Relaxed structures: Pmmn Cu3Al(001) on Fm-3m BaTe(100)

5 cells of Cu3Al(001) on 4 of BaTe(100), with [010] along [011]; the film is strained by −2.6% and −4.9% in the plane and +3.6% along its normal. The learned potential PET-MAD placed the film on the substrate, for up to three pairs of terminations. DFT then relaxed up to 6 Å on each side of the interface, with the rest of the substrate held and the rest of the film rigid, and the same atoms of each slab alone.

The interface (30 Al, 24 Ba, 90 Cu and 24 Te atoms), relaxed in r2SCAN+rVV10:
168
Lattice="4.9642 0 0 0 19.8569 0 0 0 46.08" pbc="T T F"
Te 0.005 0.005 6.924
Te 0.005 4.969 6.924
Te 0.005 9.933 6.924
Te 0.005 14.898 6.924
Ba 2.488 2.485 7.003
Ba 2.488 7.449 7.003
Ba 2.488 12.414 7.003
Ba 2.488 17.378 7.003
Ba 0.006 0.006 10.404
Te 2.486 2.489 10.425
Ba 0.006 4.97 10.404
Te 2.486 7.453 10.425
Ba 0.006 9.934 10.404
Te 2.486 12.417 10.425
Ba 0.006 14.898 10.404
Te 2.486 17.381 10.425
Te 0 0 13.927
Ba 2.482 2.482 13.927
Te 0 4.964 13.927
Ba 2.482 7.446 13.927
Te 0 9.928 13.927
Ba 2.482 12.411 13.927
Te 0 14.893 13.927
Ba 2.482 17.375 13.927
Ba 0 0 17.437
Te 2.482 2.482 17.437
Ba 0 4.964 17.437
Te 2.482 7.446 17.437
Ba 0 9.928 17.437
Te 2.482 12.411 17.437
Ba 0 14.893 17.437
Te 2.482 17.375 17.437
Te 0.001 9.956 20.885
Ba 2.483 12.434 20.89
Te 0.001 14.888 20.881
Ba 2.483 17.341 20.89
Te 0.001 19.819 20.885
Ba 2.484 2.434 20.983
Te 0.002 4.958 20.991
Ba 2.484 7.481 20.988
Ba 0.002 10.199 24.334
Ba 0.002 19.564 24.335
Te 2.482 12.56 24.403
Ba 0.001 14.883 24.361
Te 2.482 17.206 24.401
Te 2.485 2.17 24.534
Ba 0.009 4.938 24.475
Te 2.484 7.734 24.543
Cu 1.242 12.856 26.869
Cu 3.72 12.856 26.864
Cu 1.24 16.919 26.867
Cu 3.719 16.919 26.863
Cu 1.244 1.089 26.97
Cu 3.703 1.09 26.962
Cu 1.246 8.829 26.972
Cu 3.704 8.828 26.964
Cu 1.233 4.961 27.284
Cu 3.71 4.961 27.279
Cu 0.001 10.855 27.709
Cu 0.005 14.887 27.689
Al 2.489 14.887 27.735
Cu 4.963 18.92 27.708
Al 2.485 10.865 27.77
Al 2.483 18.91 27.768
Al 2.475 2.999 27.904
Cu 4.956 2.989 27.898
Al 2.476 6.922 27.909
Cu 4.957 6.931 27.901
Al 4.943 12.893 29.148
Al 4.944 16.883 29.147
Cu 2.462 12.897 29.229
Cu 2.462 16.879 29.228
Cu 2.461 0.989 29.322
Al 4.942 0.974 29.261
Cu 2.46 8.931 29.326
Al 4.941 8.945 29.262
Cu 2.463 4.96 29.506
Al 4.944 4.96 29.45
Cu 1.214 10.928 30.125
Cu 3.717 10.928 30.128
Cu 1.216 14.888 30.098
Cu 3.72 14.888 30.101
Cu 1.215 18.848 30.124
Cu 3.716 18.848 30.127
Cu 1.218 2.954 30.199
Cu 3.711 2.954 30.199
Cu 1.218 6.965 30.2
Cu 3.711 6.965 30.201
Cu 1.219 12.909 31.546
Cu 3.695 12.909 31.548
Cu 1.22 16.868 31.546
Cu 3.695 16.868 31.548
Cu 1.22 0.973 31.595
Cu 3.695 0.973 31.596
Cu 1.22 8.947 31.596
Cu 3.695 8.947 31.597
Cu 1.22 4.96 31.668
Cu 3.699 4.96 31.668
Cu 4.941 2.975 32.446
Cu 4.941 6.946 32.446
Cu 4.941 10.918 32.446
Cu 4.941 14.889 32.446
Cu 4.941 18.86 32.446
Al 2.459 2.974 32.477
Al 2.459 6.945 32.477
Al 2.459 10.916 32.477
Al 2.459 14.888 32.477
Al 2.459 18.859 32.477
Cu 2.46 0.988 33.94
Al 4.942 0.988 33.91
Cu 2.46 4.959 33.94
Al 4.942 4.959 33.91
Cu 2.46 8.931 33.94
Al 4.942 8.931 33.91
Cu 2.46 12.902 33.94
Al 4.942 12.902 33.91
Cu 2.46 16.873 33.94
Al 4.942 16.873 33.91
Cu 1.214 2.974 34.737
Cu 3.706 2.973 34.737
Cu 1.214 6.945 34.737
Cu 3.706 6.944 34.737
Cu 1.214 10.916 34.737
Cu 3.706 10.916 34.737
Cu 1.214 14.888 34.737
Cu 3.706 14.887 34.737
Cu 1.214 18.859 34.737
Cu 3.706 18.859 34.737
Cu 1.221 0.988 36.204
Cu 3.712 0.987 36.205
Cu 1.221 4.959 36.204
Cu 3.712 4.959 36.205
Cu 1.221 8.931 36.204
Cu 3.712 8.93 36.205
Cu 1.221 12.902 36.204
Cu 3.712 12.902 36.205
Cu 1.221 16.873 36.204
Cu 3.712 16.873 36.205
Al 2.461 2.973 37.002
Cu 4.945 2.972 36.981
Al 2.461 6.944 37.002
Cu 4.945 6.944 36.981
Al 2.461 10.916 37.002
Cu 4.945 10.915 36.981
Al 2.461 14.887 37.002
Cu 4.945 14.886 36.981
Al 2.461 18.859 37.002
Cu 4.945 18.858 36.981
Cu 2.476 0.986 38.52
Cu 2.476 4.957 38.52
Cu 2.476 8.928 38.52
Cu 2.476 12.9 38.52
Cu 2.476 16.871 38.52
Al 4.959 0.986 38.577
Al 4.959 4.957 38.577
Al 4.959 8.929 38.577
Al 4.959 12.9 38.577
Al 4.959 16.872 38.577
Cu 3.707 2.971 39.245
Cu 3.707 6.942 39.245
Cu 3.707 10.914 39.245
Cu 3.707 14.885 39.245
Cu 3.707 18.856 39.245
Cu 1.244 2.971 39.251
Cu 1.244 6.942 39.251
Cu 1.244 10.913 39.251
Cu 1.244 14.885 39.251
Cu 1.244 18.856 39.251

The strained slab of Pmmn Cu3Al(001) alone (30 Al and 90 Cu atoms), relaxed in r2SCAN+rVV10:
120
Lattice="4.9642 0 0 0 19.8569 0 0 0 25.6" pbc="T T F"
Cu 1.212 0.993 6.674
Cu 3.71 0.993 6.673
Cu 1.212 4.964 6.674
Cu 3.71 4.964 6.673
Cu 1.212 8.935 6.674
Cu 3.71 8.935 6.673
Cu 1.212 12.907 6.674
Cu 3.71 12.907 6.673
Cu 1.212 16.878 6.674
Cu 3.71 16.878 6.673
Al 2.462 2.978 7.383
Cu 4.944 2.978 7.399
Al 2.462 6.95 7.383
Cu 4.944 6.95 7.399
Al 2.462 10.921 7.383
Cu 4.944 10.921 7.399
Al 2.462 14.893 7.383
Cu 4.944 14.893 7.399
Al 2.462 18.864 7.383
Cu 4.944 18.864 7.399
Al 4.938 0.993 8.913
Al 4.938 4.964 8.913
Al 4.938 8.935 8.913
Al 4.938 12.907 8.913
Al 4.938 16.878 8.913
Cu 2.455 0.993 8.97
Cu 2.455 4.964 8.97
Cu 2.455 8.936 8.97
Cu 2.455 12.907 8.97
Cu 2.455 16.878 8.97
Cu 1.216 2.979 9.759
Cu 3.697 2.979 9.759
Cu 1.216 6.95 9.759
Cu 3.697 6.95 9.759
Cu 1.216 10.921 9.759
Cu 3.697 10.921 9.759
Cu 1.216 14.893 9.759
Cu 3.697 14.893 9.759
Cu 1.216 18.864 9.759
Cu 3.697 18.864 9.759
Cu 1.216 0.993 11.217
Cu 3.694 0.993 11.217
Cu 1.216 4.965 11.217
Cu 3.694 4.965 11.217
Cu 1.216 8.936 11.217
Cu 3.694 8.936 11.217
Cu 1.216 12.907 11.217
Cu 3.694 12.907 11.217
Cu 1.216 16.879 11.217
Cu 3.694 16.879 11.217
Al 2.455 2.978 12.083
Cu 4.937 2.979 12.052
Al 2.455 6.95 12.083
Cu 4.937 6.951 12.052
Al 2.455 10.921 12.083
Cu 4.937 10.922 12.052
Al 2.455 14.893 12.083
Cu 4.937 14.894 12.052
Al 2.455 18.864 12.083
Cu 4.937 18.865 12.052
Cu 2.455 0.993 13.546
Al 4.938 0.992 13.517
Cu 2.455 4.964 13.546
Al 4.938 4.964 13.517
Cu 2.455 8.935 13.546
Al 4.938 8.935 13.517
Cu 2.455 12.907 13.546
Al 4.938 12.907 13.517
Cu 2.455 16.878 13.546
Al 4.938 16.878 13.517
Cu 1.21 2.978 14.343
Cu 3.702 2.978 14.344
Cu 1.21 6.949 14.343
Cu 3.702 6.949 14.344
Cu 1.21 10.921 14.343
Cu 3.702 10.921 14.344
Cu 1.21 14.892 14.343
Cu 3.702 14.892 14.344
Cu 1.21 18.864 14.343
Cu 3.702 18.863 14.344
Cu 1.217 0.992 15.81
Cu 3.708 0.992 15.811
Cu 1.217 4.964 15.81
Cu 3.708 4.963 15.811
Cu 1.217 8.935 15.81
Cu 3.708 8.935 15.811
Cu 1.217 12.906 15.81
Cu 3.708 12.906 15.811
Cu 1.217 16.878 15.81
Cu 3.708 16.878 15.811
Al 2.457 2.978 16.608
Cu 4.941 2.977 16.587
Al 2.457 6.949 16.608
Cu 4.941 6.948 16.587
Al 2.457 10.921 16.608
Cu 4.941 10.92 16.587
Al 2.457 14.892 16.608
Cu 4.941 14.891 16.587
Al 2.457 18.863 16.608
Cu 4.941 18.862 16.587
Cu 2.472 0.99 18.126
Cu 2.472 4.962 18.126
Cu 2.472 8.933 18.126
Cu 2.472 12.904 18.126
Cu 2.472 16.876 18.126
Al 4.955 0.991 18.183
Al 4.955 4.962 18.183
Al 4.955 8.933 18.183
Al 4.955 12.905 18.183
Al 4.955 16.876 18.183
Cu 1.24 2.975 18.857
Cu 3.702 2.975 18.851
Cu 1.24 6.947 18.857
Cu 3.702 6.947 18.851
Cu 1.24 10.918 18.857
Cu 3.702 10.918 18.851
Cu 1.24 14.889 18.857
Cu 3.702 14.89 18.851
Cu 1.24 18.861 18.857
Cu 3.702 18.861 18.851

The interface (30 Al, 24 Ba, 90 Cu and 24 Te atoms), relaxed in r2SCAN+rVV10:
168
Lattice="4.9642 0 0 0 19.8569 0 0 0 46.08" pbc="T T F"
Te 0.005 0.005 6.752
Ba 2.488 2.485 6.831
Te 0.005 4.969 6.752
Ba 2.488 7.449 6.831
Te 0.005 9.933 6.752
Ba 2.488 12.414 6.831
Te 0.005 14.898 6.752
Ba 2.488 17.378 6.831
Ba 0.006 0.006 10.232
Ba 0.006 4.97 10.232
Ba 0.006 9.934 10.232
Ba 0.006 14.898 10.232
Te 2.486 2.489 10.253
Te 2.486 7.453 10.253
Te 2.486 12.417 10.253
Te 2.486 17.381 10.253
Te 0 0 13.754
Ba 2.482 2.482 13.754
Te 0 4.964 13.754
Ba 2.482 7.446 13.754
Te 0 9.928 13.754
Ba 2.482 12.411 13.754
Te 0 14.893 13.754
Ba 2.482 17.375 13.754
Ba 0 0 17.264
Te 2.482 2.482 17.264
Ba 0 4.964 17.264
Te 2.482 7.446 17.264
Ba 0 9.928 17.264
Te 2.482 12.411 17.264
Ba 0 14.893 17.264
Te 2.482 17.375 17.264
Ba 2.459 2.48 20.685
Ba 2.459 7.402 20.735
Ba 2.459 17.417 20.731
Te 4.941 0.017 20.775
Te 4.941 4.944 20.775
Te 4.941 9.902 20.789
Ba 2.459 12.413 20.773
Te 4.941 14.92 20.784
Te 2.436 2.474 24.067
Te 2.434 7.29 24.175
Te 2.433 12.425 24.233
Te 2.435 17.524 24.166
Ba 4.914 9.87 24.301
Ba 4.914 14.96 24.297
Ba 4.918 0.092 24.376
Ba 4.917 4.859 24.371
Al 2.413 2.457 26.816
Al 2.412 6.505 26.868
Al 2.414 18.267 26.864
Al 2.412 14.3 27.137
Cu 4.897 2.458 27.194
Al 2.411 10.46 27.16
Cu 4.897 18.297 27.246
Cu 4.895 6.471 27.25
Cu 4.893 10.416 27.334
Cu 4.895 14.349 27.328
Cu 1.205 0.45 27.835
Cu 3.633 0.45 27.831
Cu 1.202 4.463 27.836
Cu 3.63 4.463 27.833
Cu 1.192 16.332 27.949
Cu 3.642 16.331 27.944
Cu 1.187 8.434 27.956
Cu 3.64 8.435 27.954
Cu 1.163 12.384 28.057
Cu 3.665 12.384 28.054
Cu 3.624 2.456 29.344
Cu 1.174 2.456 29.351
Cu 1.173 6.421 29.406
Cu 3.625 6.421 29.399
Cu 1.172 18.347 29.403
Cu 3.624 18.346 29.393
Cu 1.164 10.392 29.516
Cu 3.635 10.392 29.514
Cu 1.164 14.376 29.51
Cu 3.634 14.376 29.507
Cu 2.404 0.475 30.221
Al 4.885 0.48 30.222
Cu 2.404 4.436 30.222
Al 4.885 4.431 30.223
Cu 2.403 8.406 30.269
Al 4.885 8.394 30.287
Cu 2.403 12.384 30.304
Al 4.885 12.385 30.344
Cu 2.404 16.362 30.266
Al 4.885 16.373 30.282
Al 2.389 2.455 31.689
Cu 4.871 2.455 31.739
Al 2.39 6.418 31.712
Al 2.39 18.351 31.71
Cu 4.871 6.413 31.756
Al 2.391 10.393 31.766
Cu 4.873 10.387 31.793
Al 2.391 14.376 31.763
Cu 4.873 14.382 31.792
Cu 4.871 18.355 31.753
Cu 1.154 0.471 32.6
Cu 3.629 0.469 32.599
Cu 1.154 4.442 32.6
Cu 3.629 4.44 32.599
Cu 1.154 8.414 32.6
Cu 3.629 8.412 32.599
Cu 1.154 12.385 32.6
Cu 3.629 12.383 32.599
Cu 1.154 16.357 32.6
Cu 3.629 16.355 32.599
Cu 1.147 2.455 34.048
Cu 3.636 2.458 34.048
Cu 1.147 6.426 34.048
Cu 3.636 6.429 34.048
Cu 1.147 10.398 34.048
Cu 3.636 10.4 34.048
Cu 1.147 14.369 34.048
Cu 3.636 14.372 34.048
Cu 1.147 18.34 34.048
Cu 3.636 18.343 34.048
Cu 2.391 0.47 34.859
Al 4.872 0.47 34.86
Cu 2.391 4.441 34.859
Al 4.872 4.442 34.86
Cu 2.391 8.413 34.859
Al 4.872 8.413 34.86
Cu 2.391 12.384 34.859
Al 4.872 12.385 34.86
Cu 2.391 16.355 34.859
Al 4.872 16.356 34.86
Al 2.397 2.455 36.315
Cu 4.88 2.455 36.343
Al 2.397 6.427 36.315
Cu 4.88 6.426 36.343
Al 2.397 10.398 36.315
Cu 4.88 10.398 36.343
Al 2.397 14.37 36.315
Cu 4.88 14.369 36.343
Al 2.397 18.341 36.315
Cu 4.88 18.34 36.343
Cu 1.158 0.469 37.138
Cu 3.638 0.469 37.138
Cu 1.158 4.44 37.138
Cu 3.638 4.441 37.138
Cu 1.158 8.411 37.138
Cu 3.638 8.412 37.138
Cu 1.158 12.383 37.138
Cu 3.638 12.383 37.138
Cu 1.158 16.354 37.138
Cu 3.638 16.355 37.138
Cu 1.173 2.454 38.64
Cu 3.641 2.455 38.636
Cu 1.173 6.425 38.64
Cu 3.641 6.426 38.636
Cu 1.173 10.397 38.64
Cu 3.641 10.398 38.636
Cu 1.173 14.368 38.64
Cu 3.641 14.369 38.636
Cu 1.173 18.34 38.64
Cu 3.641 18.34 38.636
Cu 2.405 0.469 39.382
Al 4.885 0.47 39.415
Cu 2.405 4.44 39.382
Al 4.885 4.442 39.415
Cu 2.405 8.411 39.382
Al 4.885 8.413 39.415
Cu 2.405 12.383 39.382
Al 4.885 12.384 39.415
Cu 2.405 16.354 39.382
Al 4.885 16.356 39.415

The strained slab of Pmmn Cu3Al(001) alone (30 Al and 90 Cu atoms), relaxed in r2SCAN+rVV10:
120
Lattice="4.9642 0 0 0 19.8569 0 0 0 25.6" pbc="T T F"
Al 2.387 2.459 6.637
Al 2.387 6.43 6.637
Al 2.387 10.402 6.637
Al 2.387 14.373 6.637
Al 2.387 18.345 6.637
Cu 4.869 2.459 6.68
Cu 4.869 6.43 6.68
Cu 4.869 10.402 6.68
Cu 4.869 14.373 6.68
Cu 4.869 18.344 6.68
Cu 1.145 0.473 7.414
Cu 3.631 0.473 7.414
Cu 1.145 4.445 7.414
Cu 3.631 4.445 7.414
Cu 1.145 8.416 7.414
Cu 3.631 8.416 7.414
Cu 1.145 12.387 7.414
Cu 3.631 12.387 7.414
Cu 1.144 16.359 7.414
Cu 3.631 16.359 7.414
Cu 1.137 2.459 8.93
Cu 3.631 2.459 8.93
Cu 1.137 6.43 8.93
Cu 3.631 6.43 8.93
Cu 1.137 10.402 8.93
Cu 3.631 10.402 8.93
Cu 1.137 14.373 8.93
Cu 3.631 14.373 8.93
Cu 1.137 18.345 8.93
Cu 3.631 18.345 8.93
Cu 2.385 0.473 9.718
Cu 2.385 4.445 9.719
Cu 2.385 8.416 9.718
Cu 2.385 12.388 9.718
Cu 2.385 16.359 9.718
Al 4.867 0.473 9.775
Al 4.867 4.445 9.775
Al 4.867 8.416 9.775
Al 4.867 12.388 9.775
Al 4.867 16.359 9.775
Al 2.382 2.459 11.21
Cu 4.864 2.459 11.249
Al 2.382 6.431 11.21
Cu 4.864 6.431 11.249
Al 2.382 10.402 11.21
Cu 4.864 10.402 11.249
Al 2.382 14.373 11.21
Cu 4.864 14.373 11.249
Al 2.382 18.345 11.21
Cu 4.864 18.345 11.249
Cu 1.145 0.475 12.077
Cu 3.62 0.472 12.076
Cu 1.145 4.446 12.077
Cu 3.62 4.444 12.076
Cu 1.145 8.418 12.077
Cu 3.62 8.415 12.076
Cu 1.145 12.389 12.077
Cu 3.62 12.387 12.076
Cu 1.145 16.36 12.077
Cu 3.62 16.358 12.076
Cu 1.138 2.458 13.525
Cu 3.627 2.461 13.525
Cu 1.138 6.43 13.525
Cu 3.627 6.433 13.525
Cu 1.138 10.401 13.525
Cu 3.627 10.404 13.525
Cu 1.138 14.373 13.525
Cu 3.627 14.375 13.525
Cu 1.138 18.344 13.525
Cu 3.627 18.347 13.525
Cu 2.381 0.473 14.336
Al 4.862 0.474 14.337
Cu 2.381 4.445 14.336
Al 4.862 4.445 14.337
Cu 2.381 8.416 14.336
Al 4.862 8.417 14.337
Cu 2.381 12.388 14.336
Al 4.862 12.388 14.337
Cu 2.381 16.359 14.336
Al 4.862 16.36 14.337
Al 2.388 2.459 15.792
Cu 4.871 2.458 15.82
Al 2.388 6.43 15.792
Cu 4.871 6.43 15.82
Al 2.388 10.402 15.792
Cu 4.871 10.401 15.82
Al 2.388 14.373 15.792
Cu 4.871 14.373 15.82
Al 2.388 18.345 15.792
Cu 4.871 18.344 15.82
Cu 1.148 0.472 16.614
Cu 3.628 0.473 16.615
Cu 1.148 4.444 16.614
Cu 3.628 4.444 16.615
Cu 1.148 8.415 16.614
Cu 3.628 8.416 16.615
Cu 1.148 12.386 16.614
Cu 3.628 12.387 16.615
Cu 1.148 16.358 16.614
Cu 3.628 16.358 16.615
Cu 1.164 2.458 18.117
Cu 3.632 2.458 18.113
Cu 1.164 6.429 18.117
Cu 3.632 6.43 18.113
Cu 1.164 10.4 18.117
Cu 3.632 10.401 18.113
Cu 1.164 14.372 18.117
Cu 3.632 14.373 18.113
Cu 1.164 18.343 18.117
Cu 3.632 18.344 18.113
Cu 2.396 0.472 18.858
Al 4.876 0.474 18.892
Cu 2.396 4.444 18.858
Al 4.876 4.445 18.892
Cu 2.396 8.415 18.858
Al 4.876 8.417 18.892
Cu 2.396 12.386 18.858
Al 4.876 12.388 18.892
Cu 2.396 16.358 18.858
Al 4.876 16.359 18.892
